Relaxed surfaces of HfSc2N3 (I4/mmm)

Miller indices refer to the conventional cell with roughly a = 3.2 Å, c = 40.8 Å. A slab's termination, or an adsorbate's site, needn't be the most stable one. Unless it was free, the lattice is the bulk crystal's, which may come from another functional.

A (001) slab (3 Hf, 9 N and 6 Sc atoms), relaxed in r2SCAN with the first 10 atoms held:
18
Lattice="3.1857 0 0 0 3.1857 0 0 0 32.9711" pbc="T T F"
N 0 0 12
Sc 1.593 1.593 11.992
Hf 0 0 14.257
N 1.593 1.593 14.253
N 0 0 16.457
Sc 1.593 1.593 16.545
N 1.593 1.593 18.735
Sc 0 0 18.755
N 0 0 20.989
Sc 1.593 1.593 20.968
N 0 0 7.534
Sc 1.593 1.593 7.536
N 1.593 1.593 9.708
Hf 0 0 9.761
Sc 0 0 23.155
N 1.593 1.593 23.298
Hf 1.593 1.593 25.358
N 0 0 25.507

A (001) slab (3 Hf, 9 N and 6 Sc atoms), relaxed in r2SCAN with the first 10 atoms held:
18
Lattice="3.1857 0 0 0 3.1857 0 0 0 33.0332" pbc="T T F"
Sc 1.593 1.593 11.944
N 0 0 12.031
Hf 0 0 14.232
N 1.593 1.593 14.236
N 0 0 16.488
Sc 1.593 1.593 16.497
Hf 0 0 18.739
N 1.593 1.593 18.739
N 0 0 20.989
Sc 1.593 1.593 20.981
N 0 0 7.554
Sc 1.593 1.593 7.563
Sc 0 0 9.732
N 1.593 1.593 9.742
Hf 0 0 23.222
N 1.593 1.593 23.269
N 0 0 25.444
Sc 1.593 1.593 25.443

A (110) slab (15 Hf, 45 N and 30 Sc atoms), relaxed in r2SCAN:
90
Lattice="4.5053 0 0 -2.2527 20.2235 0 0 0 24.0106" pbc="T T F"
N 2.253 0 7.513
N 0 2.237 7.496
N 2.253 4.49 7.532
N 0 6.676 7.513
N 2.253 8.982 7.521
N 0 11.242 7.521
N 2.253 13.548 7.513
N 0 15.734 7.532
N 2.253 17.986 7.496
Hf 0 0 7.62
Sc 2.253 2.245 7.564
Hf 0 4.519 7.617
Sc 2.253 6.795 7.565
Sc 0 9.015 7.572
Sc 2.253 11.208 7.572
Sc 0 13.428 7.565
Hf 2.253 15.704 7.617
Sc 0 17.978 7.564
N 0 0 9.723
N 2.253 2.247 9.73
N 0 4.505 9.715
N 2.253 6.718 9.729
N 0 8.988 9.725
N 2.253 11.235 9.725
N 0 13.506 9.729
N 2.253 15.719 9.715
N 0 17.976 9.73
Hf 2.253 0 9.785
Sc 0 2.246 9.786
Hf 2.253 4.502 9.797
Sc 0 6.801 9.778
Sc 2.253 9.002 9.767
Sc 0 11.221 9.767
Sc 2.253 13.423 9.778
Hf 0 15.721 9.797
Sc 2.253 17.978 9.786
Hf 0 0 12.005
N 2.253 0 12.005
N 0 2.25 12.005
Sc 2.253 2.243 12.005
Hf 0 4.499 12.005
N 2.253 4.515 12.005
N 0 6.726 12.005
Sc 2.253 6.795 12.005
Sc 0 9.006 12.005
N 2.253 8.99 12.005
N 0 11.233 12.005
Sc 2.253 11.218 12.005
Sc 0 13.428 12.005
N 2.253 13.498 12.005
N 0 15.708 12.005
Hf 2.253 15.724 12.005
Sc 0 17.98 12.005
N 2.253 17.974 12.005
Hf 2.253 0 14.226
Sc 0 2.246 14.224
Hf 2.253 4.502 14.214
Sc 0 6.801 14.232
Sc 2.253 9.002 14.244
Sc 0 11.221 14.244
Sc 2.253 13.423 14.232
Hf 0 15.721 14.214
Sc 2.253 17.978 14.224
N 0 0 14.288
N 2.253 2.247 14.281
N 0 4.505 14.296
N 2.253 6.718 14.282
N 0 8.988 14.286
N 2.253 11.235 14.286
N 0 13.506 14.282
N 2.253 15.719 14.296
N 0 17.976 14.281
Hf 0 0 16.391
Sc 2.253 2.245 16.446
Hf 0 4.519 16.393
Sc 2.253 6.795 16.445
Sc 0 9.015 16.439
Sc 2.253 11.208 16.439
Sc 0 13.428 16.445
Hf 2.253 15.704 16.393
Sc 0 17.978 16.446
N 2.253 0 16.498
N 0 2.237 16.515
N 2.253 4.49 16.479
N 0 6.676 16.498
N 2.253 8.982 16.49
N 0 11.242 16.49
N 2.253 13.548 16.498
N 0 15.734 16.479
N 2.253 17.986 16.515

A (112) slab (15 Hf, 45 N and 30 Sc atoms), relaxed in r2SCAN:
90
Lattice="4.5053 0 0 0 20.3486 0 0 0 25.9491" pbc="T T F"
Sc 0 11.199 7.489
N 2.253 11.175 7.459
Sc 2.253 13.218 7.803
N 0 13.287 7.758
N 2.253 15.462 8.021
Hf 0 15.439 8.116
N 0 17.671 8.24
Sc 2.253 17.659 8.315
N 2.253 19.882 8.516
Hf 0 19.866 8.623
N 0 1.74 8.756
Sc 2.253 1.739 8.828
Hf 0 3.967 9.146
N 2.253 3.952 9.057
N 0 6.12 9.282
Sc 2.253 6.204 9.355
N 2.253 8.333 9.543
Sc 2.253 10.55 9.544
N 0 10.622 9.548
Sc 0 8.327 9.587
Sc 0 12.87 9.996
N 2.253 12.966 9.954
N 0 15.152 10.19
Hf 2.253 15.152 10.274
Sc 0 17.384 10.522
N 2.253 17.397 10.466
N 0 19.62 10.713
Hf 2.253 19.611 10.773
Sc 0 1.492 11.04
N 2.253 1.492 10.981
N 0 3.729 11.229
Hf 2.253 3.722 11.315
N 2.253 5.916 11.506
Sc 0 5.984 11.569
N 0 8.183 11.723
Sc 2.253 8.204 11.755
Sc 0 10.397 11.937
N 2.253 10.412 11.933
Sc 2.253 12.57 12.16
N 0 12.65 12.18
Hf 0 14.888 12.45
N 2.253 14.871 12.451
N 0 17.124 12.717
Sc 2.253 17.132 12.716
Hf 0 19.351 12.975
N 2.253 19.351 12.975
N 0 1.23 13.232
Sc 2.253 1.221 13.233
Hf 0 3.465 13.499
N 2.253 3.483 13.498
N 0 5.703 13.769
Sc 2.253 5.784 13.789
N 2.253 7.942 14.016
Sc 0 7.957 14.012
Sc 2.253 10.149 14.194
N 0 10.17 14.226
Sc 0 12.369 14.38
N 2.253 12.437 14.443
Hf 2.253 14.631 14.634
N 0 14.625 14.72
Sc 0 16.862 14.909
N 2.253 16.861 14.968
N 0 19.082 15.236
Hf 2.253 19.091 15.176
Sc 0 0.97 15.427
N 2.253 0.957 15.483
Hf 2.253 3.202 15.675
N 0 3.202 15.759
N 2.253 5.387 15.995
Sc 0 5.484 15.953
N 0 7.731 16.401
Sc 2.253 7.804 16.405
Sc 0 10.026 16.362
N 2.253 10.02 16.406
Sc 2.253 12.15 16.594
N 0 12.234 16.667
Hf 0 14.386 16.803
N 2.253 14.401 16.892
Sc 2.253 16.614 17.121
N 0 16.613 17.193
Hf 0 18.836 17.327
N 2.253 18.82 17.433
Sc 2.253 0.695 17.635
N 0 0.683 17.709
Hf 0 2.915 17.833
N 2.253 2.891 17.928
Sc 2.253 5.136 18.146
N 0 5.067 18.191
Sc 0 7.155 18.46
N 2.253 7.178 18.49
